Relaxed structures: R-3m AgScO2(01-12) on I-42d SiO2(001)

5 cells of AgScO2(01-12) on 4 of SiO2(001), with [20-2-1] along [110]; the film is strained by −3.4% and −4.3% in the plane and +3.9% along its normal. The learned potential PET-MAD placed the film on the substrate, for up to three pairs of terminations. DFT then relaxed up to 6 Å on each side of the interface, with the rest of the substrate held and the rest of the film rigid, and the same atoms of each slab alone.

The interface (35 Ag, 150 O, 35 Sc and 40 Si atoms), relaxed in r2SCAN+rVV10:
260
Lattice="4.8856 4.8856 0 -9.7713 9.7713 0 0 0 50.4" pbc="T T F"
O -2.706 3.161 6.886
O 2.179 3.161 6.886
O -7.592 8.046 6.886
O -2.706 8.046 6.886
Si -2.2 4.274 7.773
Si 2.685 4.274 7.773
Si -7.086 9.159 7.773
Si -2.2 9.159 7.773
O -0.682 4.529 8.189
O 4.204 4.529 8.189
O -5.567 9.415 8.189
O -0.682 9.414 8.189
O -3.099 5.303 8.633
O 1.787 5.303 8.633
O -7.985 10.188 8.633
O -3.099 10.188 8.633
Si -4.553 5.085 9.312
Si 0.332 5.085 9.312
Si -9.439 9.971 9.312
Si -4.553 9.971 9.312
O -0.257 1.563 9.928
O -5.143 6.449 9.928
O -0.257 6.449 9.928
O -5.143 11.335 9.928
O 0.553 3.999 10.487
O -4.333 8.884 10.487
O 0.553 8.884 10.487
O -4.333 13.77 10.487
Si 0.057 2.606 11.121
Si -4.828 7.492 11.121
Si 0.057 7.491 11.121
Si -4.828 12.377 11.121
O -1.257 2.931 11.988
O -6.142 7.817 11.988
O -1.257 7.817 11.988
O -6.142 12.702 11.988
O 1.199 1.95 12.052
O -3.686 6.836 12.052
O 1.199 6.835 12.052
O -3.686 11.721 12.052
Si -2.443 2.443 12.954
Si 2.443 2.443 12.954
Si -7.328 7.328 12.954
Si -2.443 7.328 12.954
O -2.97 3.664 13.866
O 1.916 3.664 13.866
O -1.916 6.107 13.866
O 2.97 6.107 13.866
O -7.856 8.55 13.866
O -2.97 8.55 13.866
O -6.801 10.993 13.866
O -1.916 10.993 13.866
Si -2.443 4.886 14.778
Si 2.443 4.886 14.778
Si -7.328 9.771 14.778
Si -2.443 9.771 14.778
O -1.221 4.359 15.691
O 3.664 4.358 15.691
O -3.664 5.413 15.691
O 1.221 5.413 15.691
O -6.107 9.244 15.691
O -1.221 9.244 15.691
O -8.55 10.299 15.691
O -3.664 10.299 15.691
Si 0 0 16.603
Si -4.886 4.886 16.603
Si 0 4.886 16.603
Si -4.886 9.771 16.603
O -0.527 1.221 17.515
O 0.527 3.664 17.515
O -5.413 6.107 17.515
O -0.527 6.107 17.515
O -4.358 8.55 17.515
O 0.527 8.55 17.515
O -5.413 10.993 17.515
O -4.358 13.435 17.515
Si 0 2.443 18.428
Si -4.886 7.329 18.428
Si 0 7.328 18.428
Si -4.886 12.214 18.428
O -6.151 7.905 19.241
O -1.229 7.948 19.243
O 1.243 1.968 19.313
O 1.21 6.665 19.255
O -3.638 11.673 19.315
O -1.229 2.852 19.404
O -3.706 7.011 19.493
O -6.06 12.587 19.496
Si -2.304 7.309 20.246
Si 2.342 7.273 20.223
Si -2.351 12.086 20.19
Si 2.388 2.406 20.352
O -1.748 5.88 20.743
O -3.249 3.699 20.86
O -1.643 10.78 20.856
O 1.954 3.668 21.261
O -7.645 8.251 21.338
O -7.263 10.885 21.312
O 2.697 6.187 21.355
O -2.311 8.279 21.537
Si -2.54 4.866 21.708
Si -2.156 9.801 22.039
Si 2.177 4.94 22.241
Si -7.435 9.573 22.225
O -3.652 10.267 22.345
O -3.673 5.711 22.509
O -1.505 4.161 22.691
O 0.813 5.288 23.039
O -6.085 9.535 23.11
O -5.267 12.1 23.101
O -8.704 9.554 23.249
O 3.334 4.631 23.329
O -1.188 9.916 23.366
Si -4.843 10.545 23.374
Si -5.115 13.587 23.712
Si -0.376 4.453 23.789
Si -4.493 5.201 23.804
O 0.074 3.095 24.499
O -3.866 3.885 24.475
O -4.347 10.313 24.866
O -1.057 5.317 25.088
O -4.331 6.264 25.088
O -5.063 13.345 25.353
O -7.046 7.449 25.766
O 1.854 4.625 25.931
Ag -0.44 7.267 25.948
Ag -3.604 8.252 25.972
Sc -3.021 4.731 26.164
Sc -3.93 11.641 26.326
Sc 0.06 3.857 26.364
Ag -6.439 9.296 26.42
Ag -9.287 10.246 26.393
Sc -1.09 10.806 26.419
Sc 2.922 3.104 26.493
Ag 2.478 6.423 26.485
O 1.144 2.296 27.145
O -1.842 3.389 27.082
O 0.047 9.114 27.05
O -2.833 10.014 27.11
O -5.84 11.175 27.109
O -2.797 5.583 28.152
O -5.69 6.504 28.323
O -3.745 12.327 28.342
O 3.152 3.607 28.427
O 0.205 4.592 28.381
Ag -2.158 7.38 28.93
Sc -4.586 4.881 29.035
Sc 1.27 2.977 29.136
Sc -1.639 4.064 29.077
Ag 3.734 5.44 29.124
Ag 0.813 6.416 29.076
Ag -5.084 8.317 29.066
Ag -8.019 9.277 29.069
Sc -2.65 10.735 29.095
Sc -5.574 11.705 29.098
O -0.586 2.395 29.799
O 1.427 8.237 29.791
O -1.527 9.146 29.806
O -4.475 10.117 29.834
O -7.427 11.107 29.829
O 1.484 3.569 31.138
O -1.447 4.546 31.138
O -4.378 5.524 31.138
O -2.424 11.386 31.138
O -5.356 12.363 31.138
Sc -0.375 2.925 31.82
Sc -3.307 3.902 31.82
Ag 2.069 5.367 31.816
Ag -0.862 6.344 31.816
Ag -3.793 7.322 31.816
Ag -6.725 8.299 31.816
Sc -1.352 9.765 31.82
Sc -4.284 10.742 31.82
Sc -7.215 11.719 31.82
Ag -4.771 14.161 31.816
O 0.696 1.301 32.5
O -2.235 2.278 32.5
O -0.281 8.141 32.5
O -3.212 9.118 32.5
O -6.144 10.095 32.5
O -0.221 3.339 33.896
O -3.152 4.316 33.896
O -1.198 10.179 33.896
O -4.13 11.156 33.896
O -7.061 12.133 33.896
Sc 0.851 1.717 34.578
Sc -2.081 2.694 34.578
Ag 3.295 4.16 34.574
Ag 0.364 5.137 34.574
Ag -2.567 6.114 34.574
Ag -5.499 7.091 34.574
Sc -0.126 8.557 34.578
Sc -3.058 9.534 34.578
Sc -5.989 10.511 34.578
Ag -3.545 12.954 34.574
O -1.009 1.071 35.258
O 0.945 6.934 35.258
O -1.986 7.911 35.258
O -4.918 8.888 35.258
O -7.849 9.865 35.258
O 1.005 2.131 36.654
O -1.926 3.108 36.654
O 0.028 8.971 36.654
O -2.904 9.948 36.654
O -5.835 10.926 36.654
Sc -0.855 1.487 37.336
Ag 1.59 3.929 37.332
Ag -1.341 4.907 37.332
Ag -4.273 5.884 37.332
Sc 1.1 7.35 37.336
Sc -1.832 8.327 37.336
Sc -4.763 9.304 37.336
Sc -7.695 10.281 37.336
Ag -2.318 11.746 37.332
Ag -5.25 12.724 37.332
O 2.171 5.726 38.016
O -0.76 6.703 38.016
O -3.692 7.68 38.016
O -6.623 8.658 38.016
O -9.555 9.635 38.016
O -0.671 2.062 39.331
O 1.284 7.925 39.331
O -1.648 8.902 39.331
O -4.579 9.879 39.331
O -7.51 10.856 39.331
Ag 2.865 2.904 40.013
Ag -0.066 3.882 40.013
Ag -2.998 4.859 40.013
Ag -1.043 10.722 40.013
Ag -3.975 11.699 40.013
Sc 0.435 0.492 40.085
Sc 2.389 6.355 40.085
Sc -0.543 7.332 40.085
Sc -3.474 8.309 40.085
Sc -6.405 9.287 40.085
O 3.467 4.705 40.752
O 0.535 5.682 40.752
O -2.396 6.659 40.752
O -5.327 7.637 40.752
O -8.259 8.614 40.752
O 0.606 1.008 42.118
O 2.56 6.871 42.118
O -0.371 7.848 42.118
O -3.302 8.825 42.118
O -6.234 9.802 42.118
Sc 3.603 5.112 42.74
Sc 0.671 6.09 42.74
Sc -2.26 7.067 42.74
Sc -5.191 8.044 42.74
Sc -8.123 9.021 42.74
Ag 1.225 2.861 42.757
Ag -1.707 3.838 42.757
Ag -4.638 4.815 42.757
Ag -2.684 10.678 42.757
Ag -5.615 11.655 42.757
O 1.826 4.67 43.512
O -1.105 5.647 43.512
O -4.037 6.625 43.512
O -6.968 7.602 43.512
O -5.014 13.464 43.512

The strained slab of R-3m AgScO2(01-12) alone (35 Ag, 70 O and 35 Sc atoms), relaxed in r2SCAN+rVV10:
140
Lattice="4.8856 4.8856 0 -9.7713 9.7713 0 0 0 32" pbc="T T F"
O 1.822 4.595 7.073
O -1.109 5.572 7.073
O -4.041 6.549 7.072
O -6.972 7.526 7.073
O -5.018 13.389 7.073
Ag 0.468 0.535 7.834
Sc 2.975 3.168 7.828
Sc 0.044 4.146 7.828
Sc -2.888 5.122 7.828
Sc -5.82 6.099 7.828
Ag 2.423 6.398 7.835
Ag -0.509 7.375 7.835
Ag -3.441 8.351 7.834
Ag -6.372 9.329 7.835
Sc -3.865 11.962 7.828
O 1.086 2.386 8.455
O -1.845 3.364 8.455
O 0.109 9.226 8.456
O -2.823 10.203 8.455
O -5.754 11.18 8.456
O 3.114 3.585 9.817
O 0.183 4.562 9.818
O -2.749 5.539 9.817
O -5.681 6.516 9.817
O -3.726 12.379 9.817
Sc 1.262 2.913 10.493
Sc -1.669 3.891 10.494
Sc -4.601 4.868 10.494
Ag 3.715 5.389 10.546
Ag 0.784 6.367 10.547
Ag -2.147 7.343 10.547
Ag -5.079 8.321 10.546
Ag -8.01 9.298 10.546
Sc -2.647 10.73 10.493
Sc -5.578 11.708 10.494
O -0.565 2.319 11.238
O 1.39 8.182 11.238
O -1.542 9.159 11.238
O -4.473 10.136 11.238
O -7.405 11.113 11.238
O 1.48 3.543 12.561
O -1.451 4.52 12.561
O -4.383 5.497 12.561
O -2.428 11.36 12.561
O -5.36 12.337 12.561
Sc -0.38 2.899 13.243
Sc -3.311 3.876 13.243
Ag 2.065 5.341 13.24
Ag -0.866 6.318 13.24
Ag -3.798 7.295 13.24
Ag -6.729 8.273 13.24
Sc -1.357 9.739 13.243
Sc -4.288 10.716 13.243
Sc -7.22 11.693 13.243
Ag -4.775 14.135 13.24
O 0.692 1.275 13.924
O -2.24 2.252 13.924
O -0.285 8.115 13.924
O -3.217 9.092 13.924
O -6.148 10.069 13.924
O -0.225 3.313 15.319
O -3.157 4.29 15.319
O -1.202 10.153 15.319
O -4.134 11.13 15.319
O -7.065 12.107 15.319
Sc 0.847 1.691 16.001
Sc -2.085 2.668 16.001
Ag 3.291 4.134 15.998
Ag 0.36 5.111 15.998
Ag -2.572 6.088 15.998
Ag -5.503 7.065 15.998
Sc -0.131 8.531 16.001
Sc -3.062 9.508 16.001
Sc -5.993 10.485 16.001
Ag -3.549 12.928 15.998
O -1.013 1.045 16.682
O 0.941 6.907 16.682
O -1.991 7.884 16.682
O -4.922 8.862 16.682
O -7.853 9.839 16.682
O 1.001 2.105 18.077
O -1.931 3.082 18.077
O 0.024 8.945 18.077
O -2.908 9.922 18.077
O -5.839 10.899 18.077
Sc -0.859 1.461 18.759
Ag 1.586 3.903 18.756
Ag -1.346 4.88 18.756
Ag -4.277 5.857 18.756
Sc 1.095 7.323 18.759
Sc -1.836 8.301 18.759
Sc -4.767 9.278 18.759
Sc -7.699 10.255 18.759
Ag -2.323 11.72 18.756
Ag -5.254 12.697 18.756
O 2.167 5.7 19.44
O -0.764 6.677 19.44
O -3.696 7.654 19.44
O -6.627 8.631 19.44
O -9.559 9.608 19.44
O -0.675 2.036 20.755
O 1.28 7.899 20.755
O -1.652 8.876 20.755
O -4.583 9.853 20.755
O -7.515 10.83 20.755
Ag 2.861 2.878 21.437
Ag -0.071 3.855 21.437
Ag -3.002 4.833 21.437
Ag -1.048 10.695 21.437
Ag -3.979 11.672 21.437
Sc 0.43 0.466 21.509
Sc 2.385 6.329 21.509
Sc -0.547 7.306 21.509
Sc -3.478 8.283 21.509
Sc -6.41 9.26 21.509
O 3.463 4.679 22.176
O 0.531 5.656 22.176
O -2.4 6.633 22.176
O -5.332 7.61 22.176
O -8.263 8.588 22.176
O 0.602 0.982 23.542
O 2.556 6.845 23.542
O -0.375 7.822 23.542
O -3.307 8.799 23.542
O -6.238 9.776 23.542
Ag 1.22 2.835 24.181
Ag -1.711 3.812 24.181
Ag -4.642 4.789 24.181
Sc 3.599 5.086 24.164
Sc 0.667 6.063 24.164
Sc -2.264 7.041 24.164
Sc -5.196 8.018 24.164
Sc -8.127 8.995 24.164
Ag -2.688 10.652 24.181
Ag -5.619 11.629 24.181
O 1.822 4.644 24.936
O -1.109 5.621 24.936
O -4.041 6.598 24.936
O -6.972 7.575 24.936
O -5.018 13.438 24.936
